Relaxed structures from a DFT study of SiH3N(C(CH3)(NCH(CH3)2))(CH(CH3)2) adsorbed on Co(0001)

They can include metastable forms and reference structures, such as a clean host or a free molecule. Learned potentials proposed many of the starting structures, and made any amorphous part.

A slab (C8Co100H20N2Si, net moment 165.5 μB), relaxed in rev-vdW-DF2 with the first 50 atoms held:
131
Lattice="12.3913 0 0 -6.1956 10.7311 0 0 0 27.5" pbc="T T F"
Co 0 1.431 6
Co 2.478 1.431 6
Co 4.956 1.431 6
Co 7.435 1.431 6
Co 9.913 1.431 6
Co -1.239 3.577 6
Co 1.239 3.577 6
Co 3.717 3.577 6
Co 6.196 3.577 6
Co 8.674 3.577 6
Co -2.478 5.723 6
Co 0 5.723 6
Co 2.478 5.723 6
Co 4.957 5.723 6
Co 7.435 5.723 6
Co -3.717 7.87 6
Co -1.239 7.87 6
Co 1.239 7.87 6
Co 3.717 7.87 6
Co 6.196 7.87 6
Co -4.957 10.016 6
Co -2.478 10.016 6
Co 0 10.016 6
Co 2.478 10.016 6
Co 4.957 10.016 6
Co 1.239 0.715 8.001
Co 3.717 0.715 8.001
Co 6.196 0.715 8.001
Co 8.674 0.715 8.001
Co 11.152 0.715 8.001
Co 0 2.862 8.001
Co 2.478 2.862 8.001
Co 4.957 2.862 8.001
Co 7.435 2.862 8.001
Co 9.913 2.862 8.001
Co -1.239 5.008 8.001
Co 1.239 5.008 8.001
Co 3.717 5.008 8.001
Co 6.196 5.008 8.001
Co 8.674 5.008 8.001
Co -2.478 7.154 8.001
Co 0 7.154 8.001
Co 2.478 7.154 8.001
Co 4.957 7.154 8.001
Co 7.435 7.154 8.001
Co -3.717 9.3 8.001
Co -1.239 9.3 8.001
Co 1.239 9.3 8.001
Co 3.717 9.3 8.001
Co 6.196 9.3 8.001
Co -0.002 1.433 10.044
Co 2.477 1.432 10.046
Co 4.955 1.432 10.048
Co 7.432 1.432 10.048
Co 9.91 1.432 10.046
Co -1.242 3.578 10.046
Co 1.237 3.578 10.047
Co 3.716 3.578 10.046
Co 6.194 3.578 10.047
Co 8.671 3.577 10.046
Co -2.48 5.724 10.045
Co -0.002 5.724 10.047
Co 2.476 5.724 10.045
Co 4.955 5.726 10.048
Co 7.433 5.726 10.049
Co -3.722 7.869 10.049
Co -1.242 7.872 10.046
Co 1.237 7.872 10.044
Co 3.717 7.871 10.048
Co -4.961 10.016 10.049
Co -2.48 10.017 10.046
Co -0.002 10.018 10.048
Co 2.476 10.017 10.048
Co 6.194 7.872 10.058
Co 4.956 10.016 10.05
Co 1.24 0.724 11.982
Co 3.716 0.718 11.99
Co 6.192 0.717 11.991
Co 8.669 0.719 11.99
Co 11.146 0.726 11.983
Co -0.004 2.863 11.986
Co 2.477 2.862 11.986
Co 4.952 2.861 11.99
Co 7.432 2.862 11.99
Co 9.91 2.864 11.989
Co -1.243 5.009 11.987
Co 1.235 5.009 11.991
Co 3.715 5.006 11.983
Co 6.191 5.001 11.983
Co 8.676 5.003 11.982
Co -2.475 7.155 11.984
Co -0.004 7.158 11.984
Co 2.472 7.157 11.98
Co 4.944 7.152 11.995
Co 7.435 7.151 11.999
Co -3.711 9.307 11.98
Co -1.241 9.303 11.989
Co 1.233 9.303 11.988
Co 3.708 9.306 11.986
Co 6.192 9.309 12.001
H 6.948 6.904 14.223
H 5.879 9.259 14.256
H 1.198 5.208 14.454
H 1.176 7.762 14.775
H 3.272 6.446 14.913
H -4.06 7.542 15.177
H -5.124 9.865 15.224
C 7.327 7.096 15.251
C 6.277 9.389 15.287
H 2.31 4.195 15.408
C 1.686 5.101 15.441
H 7.407 6.113 15.74
C 2.525 6.346 15.719
C 1.69 7.626 15.742
H 5.581 10.064 15.806
H 2.336 8.5 15.909
N 5.011 7.446 15.976
C 6.345 8.024 15.969
H 0.876 4.953 16.172
H 0.92 7.589 16.529
N 3.323 6.191 16.965
C 4.607 6.739 16.974
H 6.729 8.197 16.996
H 6.49 6.278 17.927
C 5.44 6.429 18.204
H 1.076 5.732 18.255
Si 2.546 5.63 18.441
H 5.105 5.513 18.709
H 2.897 4.216 18.77
H 5.398 7.252 18.934
H 2.933 6.491 19.594

A slab (C8Co100H20N2Si, net moment 162.9 μB), relaxed in rev-vdW-DF2 with the first 50 atoms held:
131
Lattice="12.3913 0 0 -6.1956 10.7311 0 0 0 27.5" pbc="T T F"
Co 0 1.431 6
Co 2.478 1.431 6
Co 4.956 1.431 6
Co 7.435 1.431 6
Co 9.913 1.431 6
Co -1.239 3.577 6
Co 1.239 3.577 6
Co 3.717 3.577 6
Co 6.196 3.577 6
Co 8.674 3.577 6
Co -2.478 5.723 6
Co 0 5.723 6
Co 2.478 5.723 6
Co 4.957 5.723 6
Co 7.435 5.723 6
Co -3.717 7.87 6
Co -1.239 7.87 6
Co 1.239 7.87 6
Co 3.717 7.87 6
Co 6.196 7.87 6
Co -4.957 10.016 6
Co -2.478 10.016 6
Co 0 10.016 6
Co 2.478 10.016 6
Co 4.957 10.016 6
Co 1.239 0.715 8.001
Co 3.717 0.715 8.001
Co 6.196 0.715 8.001
Co 8.674 0.715 8.001
Co 11.152 0.715 8.001
Co 0 2.862 8.001
Co 2.478 2.862 8.001
Co 4.957 2.862 8.001
Co 7.435 2.862 8.001
Co 9.913 2.862 8.001
Co -1.239 5.008 8.001
Co 1.239 5.008 8.001
Co 3.717 5.008 8.001
Co 6.196 5.008 8.001
Co 8.674 5.008 8.001
Co -2.478 7.154 8.001
Co 0 7.154 8.001
Co 2.478 7.154 8.001
Co 4.957 7.154 8.001
Co 7.435 7.154 8.001
Co -3.717 9.3 8.001
Co -1.239 9.3 8.001
Co 1.239 9.3 8.001
Co 3.717 9.3 8.001
Co 6.196 9.3 8.001
Co -0.001 1.431 10.044
Co 2.479 1.431 10.044
Co 4.957 1.441 10.031
Co -1.237 3.576 10.046
Co 1.242 3.576 10.048
Co 6.19 3.571 10.032
Co 8.677 3.577 10.029
Co -2.475 5.727 10.037
Co 0.002 5.722 10.046
Co 2.48 5.722 10.046
Co 4.956 5.723 10.042
Co 7.434 5.724 10.035
Co -3.719 7.871 10.041
Co -1.241 7.865 10.037
Co 1.242 7.868 10.047
Co 3.716 7.87 10.044
Co 6.193 7.87 10.041
Co -4.957 10.017 10.041
Co -2.479 10.017 10.037
Co 0.003 10.011 10.027
Co 4.953 10.018 10.044
Co 7.438 1.433 10.067
Co 9.906 1.433 10.053
Co 3.718 3.577 10.051
Co 2.472 10.022 10.054
Co 1.24 0.714 11.984
Co 3.708 0.715 11.978
Co 6.142 0.676 12.013
Co 11.174 0.718 11.981
Co 0.004 2.863 11.982
Co 2.482 2.862 11.992
Co 4.964 2.858 11.988
Co 7.436 2.93 12.037
Co 9.935 2.892 11.994
Co -1.231 5.019 11.984
Co 1.245 5.007 11.989
Co 3.72 5.008 11.987
Co 6.189 5.02 11.973
Co 8.684 5.044 11.983
Co -0.004 7.143 11.984
Co 2.48 7.15 11.986
Co -2.483 7.157 11.977
Co 4.957 7.153 11.987
Co 7.433 7.157 11.978
Co -3.721 9.299 11.979
Co -1.265 9.276 11.988
Co 1.222 9.271 11.996
Co 3.726 9.279 11.98
Co 6.195 9.3 11.981
Co 8.747 0.675 12.065
H 8.58 3.64 12.998
H -0.123 10.075 13.005
H 8.905 0.658 13.668
Si 7.396 1.464 13.68
H 2.543 2.589 14.593
H 5.844 4.636 14.843
H 1.447 9.605 14.872
H 7.511 4.074 15.131
N 6.99 1.582 15.359
C 6.482 4.027 15.504
C 5.991 2.602 15.605
C 2.464 2.695 15.689
H 4 4.19 15.845
H 2.731 10.378 15.845
N 4.823 2.221 15.941
H 1.649 3.403 15.903
C 1.687 10.026 15.861
H 2.206 1.707 16.101
H 5.888 0.02 16.24
C 6.923 0.402 16.278
C 3.785 3.19 16.273
H 6.46 4.491 16.504
H 1.617 9.204 16.587
C 7.231 0.87 17.7
H 8.261 1.255 17.759
C 3.702 3.323 17.798
H 6.539 1.658 18.022
H 2.892 4.011 18.079
H 3.5 2.34 18.25
H 4.643 3.708 18.218
H 7.133 0.028 18.4

A slab (C8Co100H20N2Si, net moment 165.5 μB), relaxed in rev-vdW-DF2 with the first 50 atoms held:
131
Lattice="12.3913 0 0 -6.1956 10.7311 0 0 0 27.5" pbc="T T F"
Co 0 1.431 6
Co 2.478 1.431 6
Co 4.956 1.431 6
Co 7.435 1.431 6
Co 9.913 1.431 6
Co -1.239 3.577 6
Co 1.239 3.577 6
Co 3.717 3.577 6
Co 6.196 3.577 6
Co 8.674 3.577 6
Co -2.478 5.723 6
Co 0 5.723 6
Co 2.478 5.723 6
Co 4.957 5.723 6
Co 7.435 5.723 6
Co -3.717 7.87 6
Co -1.239 7.87 6
Co 1.239 7.87 6
Co 3.717 7.87 6
Co 6.196 7.87 6
Co -4.957 10.016 6
Co -2.478 10.016 6
Co 0 10.016 6
Co 2.478 10.016 6
Co 4.957 10.016 6
Co 1.239 0.715 8.001
Co 3.717 0.715 8.001
Co 6.196 0.715 8.001
Co 8.674 0.715 8.001
Co 11.152 0.715 8.001
Co 0 2.862 8.001
Co 2.478 2.862 8.001
Co 4.957 2.862 8.001
Co 7.435 2.862 8.001
Co 9.913 2.862 8.001
Co -1.239 5.008 8.001
Co 1.239 5.008 8.001
Co 3.717 5.008 8.001
Co 6.196 5.008 8.001
Co 8.674 5.008 8.001
Co -2.478 7.154 8.001
Co 0 7.154 8.001
Co 2.478 7.154 8.001
Co 4.957 7.154 8.001
Co 7.435 7.154 8.001
Co -3.717 9.3 8.001
Co -1.239 9.3 8.001
Co 1.239 9.3 8.001
Co 3.717 9.3 8.001
Co 6.196 9.3 8.001
Co -0.002 1.431 10.047
Co 2.476 1.432 10.048
Co 4.954 1.431 10.047
Co 7.432 1.431 10.047
Co 9.911 1.431 10.047
Co -1.241 3.578 10.046
Co 1.237 3.578 10.046
Co 3.715 3.579 10.047
Co 6.194 3.578 10.045
Co 8.672 3.578 10.045
Co -2.48 5.724 10.046
Co -0.002 5.725 10.049
Co 2.476 5.725 10.049
Co 7.432 5.724 10.046
Co -3.72 7.871 10.046
Co -1.241 7.871 10.047
Co 1.237 7.87 10.05
Co -4.958 10.017 10.047
Co -2.481 10.017 10.048
Co -0.003 10.017 10.047
Co 2.476 10.017 10.047
Co 4.954 10.017 10.045
Co 4.954 5.727 10.051
Co 3.716 7.87 10.052
Co 6.191 7.87 10.05
Co 1.237 0.717 11.99
Co 3.713 0.716 11.991
Co 6.193 0.716 11.989
Co 8.67 0.719 11.99
Co 11.149 0.718 11.989
Co -0.003 2.86 11.986
Co 2.473 2.859 11.988
Co 4.953 2.857 11.983
Co 7.434 2.861 11.986
Co 9.908 2.861 11.986
Co -1.245 5.006 11.988
Co 1.236 5.007 11.985
Co 3.71 5.004 11.988
Co 6.197 5.005 11.982
Co 8.671 5.009 11.986
Co -2.483 7.157 11.985
Co -0.007 7.159 11.99
Co 2.47 7.157 11.99
Co 4.954 7.159 12.003
Co 7.438 7.157 11.984
Co -3.72 9.303 11.989
Co -1.244 9.304 11.987
Co 1.236 9.306 11.987
Co 3.712 9.31 11.983
Co 6.197 9.309 11.983
H 4.576 7.178 14.237
H 4.78 4.61 14.443
H -1.176 4.881 14.456
H -0.383 7.331 14.541
H 1.168 5.436 14.953
H 6.058 7.372 15.235
C 4.964 7.265 15.276
H 6.259 4.83 15.423
C -0.793 4.74 15.484
C 5.161 4.758 15.472
H -0.5 3.683 15.584
C 0.028 7.144 15.552
C 0.396 5.671 15.707
H 0.917 7.779 15.677
H 4.526 8.182 15.698
H 4.89 3.861 16.049
N 3.091 5.938 16.043
C 4.543 6.027 16.065
H -1.635 4.947 16.162
H -0.743 7.449 16.278
N 1.05 5.407 17.017
C 2.443 5.504 17.066
H 4.935 6.155 17.095
H 4.031 4.548 18.175
H -1.267 5.857 18.18
C 3.08 5.058 18.369
Si 0.076 5.296 18.478
H 2.442 4.353 18.919
H -0.082 3.889 18.955
H 3.285 5.915 19.029
H 0.689 6.097 19.574

A slab (C8Co100H20N2Si, net moment 165.5 μB), relaxed in rev-vdW-DF2 with the first 50 atoms held:
131
Lattice="12.3913 0 0 -6.1956 10.7311 0 0 0 27.5" pbc="T T F"
Co 0 1.431 6
Co 2.478 1.431 6
Co 4.956 1.431 6
Co 7.435 1.431 6
Co 9.913 1.431 6
Co -1.239 3.577 6
Co 1.239 3.577 6
Co 3.717 3.577 6
Co 6.196 3.577 6
Co 8.674 3.577 6
Co -2.478 5.723 6
Co 0 5.723 6
Co 2.478 5.723 6
Co 4.957 5.723 6
Co 7.435 5.723 6
Co -3.717 7.87 6
Co -1.239 7.87 6
Co 1.239 7.87 6
Co 3.717 7.87 6
Co 6.196 7.87 6
Co -4.957 10.016 6
Co -2.478 10.016 6
Co 0 10.016 6
Co 2.478 10.016 6
Co 4.957 10.016 6
Co 1.239 0.715 8.001
Co 3.717 0.715 8.001
Co 6.196 0.715 8.001
Co 8.674 0.715 8.001
Co 11.152 0.715 8.001
Co 0 2.862 8.001
Co 2.478 2.862 8.001
Co 4.957 2.862 8.001
Co 7.435 2.862 8.001
Co 9.913 2.862 8.001
Co -1.239 5.008 8.001
Co 1.239 5.008 8.001
Co 3.717 5.008 8.001
Co 6.196 5.008 8.001
Co 8.674 5.008 8.001
Co -2.478 7.154 8.001
Co 0 7.154 8.001
Co 2.478 7.154 8.001
Co 4.957 7.154 8.001
Co 7.435 7.154 8.001
Co -3.717 9.3 8.001
Co -1.239 9.3 8.001
Co 1.239 9.3 8.001
Co 3.717 9.3 8.001
Co 6.196 9.3 8.001
Co -0.002 1.433 10.044
Co 2.477 1.432 10.046
Co 4.955 1.432 10.048
Co 7.432 1.432 10.048
Co 9.91 1.432 10.046
Co -1.241 3.578 10.046
Co 1.238 3.578 10.046
Co 3.717 3.578 10.046
Co 6.194 3.578 10.047
Co 8.671 3.577 10.046
Co -2.479 5.724 10.044
Co -0.001 5.724 10.047
Co 2.476 5.724 10.045
Co 4.955 5.726 10.048
Co 7.433 5.726 10.049
Co -3.722 7.869 10.049
Co -1.241 7.872 10.046
Co 1.237 7.872 10.044
Co 3.717 7.871 10.048
Co -4.961 10.016 10.049
Co -2.479 10.017 10.046
Co -0.002 10.018 10.048
Co 2.476 10.017 10.047
Co 6.194 7.872 10.058
Co 4.956 10.016 10.05
Co 1.24 0.724 11.982
Co 3.716 0.718 11.99
Co 6.192 0.717 11.991
Co 8.67 0.719 11.99
Co 11.146 0.725 11.983
Co -0.004 2.863 11.986
Co 2.478 2.862 11.986
Co 4.953 2.861 11.99
Co 7.432 2.862 11.99
Co 9.91 2.864 11.989
Co -1.242 5.009 11.988
Co 1.236 5.008 11.99
Co 3.715 5.006 11.983
Co 6.191 5.001 11.983
Co 8.676 5.003 11.981
Co -2.474 7.155 11.983
Co -0.004 7.157 11.985
Co 2.472 7.157 11.98
Co 4.944 7.152 11.995
Co 7.436 7.151 11.999
Co -3.711 9.307 11.979
Co -1.241 9.303 11.989
Co 1.234 9.303 11.988
Co 3.708 9.306 11.986
Co 6.192 9.309 12.001
H 7.019 6.903 14.218
H 5.919 9.246 14.266
H 1.312 5.1 14.472
H 1.271 7.659 14.758
H 3.376 6.362 14.92
C 7.406 7.1 15.243
H -3.99 7.561 15.16
H -5.086 9.867 15.227
C 6.322 9.377 15.295
H 2.431 4.108 15.437
C 1.799 5.01 15.461
H 7.505 6.117 15.729
C 2.627 6.265 15.725
C 1.781 7.537 15.73
H 5.621 10.04 15.822
H 2.418 8.419 15.89
N 5.09 7.412 15.982
C 6.415 8.011 15.971
H 0.991 4.863 16.193
H 1.007 7.502 16.513
N 3.424 6.132 16.974
C 4.699 6.699 16.981
H 6.802 8.185 16.996
H 6.591 6.267 17.93
C 5.54 6.401 18.209
H 1.179 5.675 18.27
Si 2.65 5.575 18.453
H 5.22 5.479 18.713
H 3.003 4.162 18.785
H 5.487 7.221 18.941
H 3.04 6.439 19.602
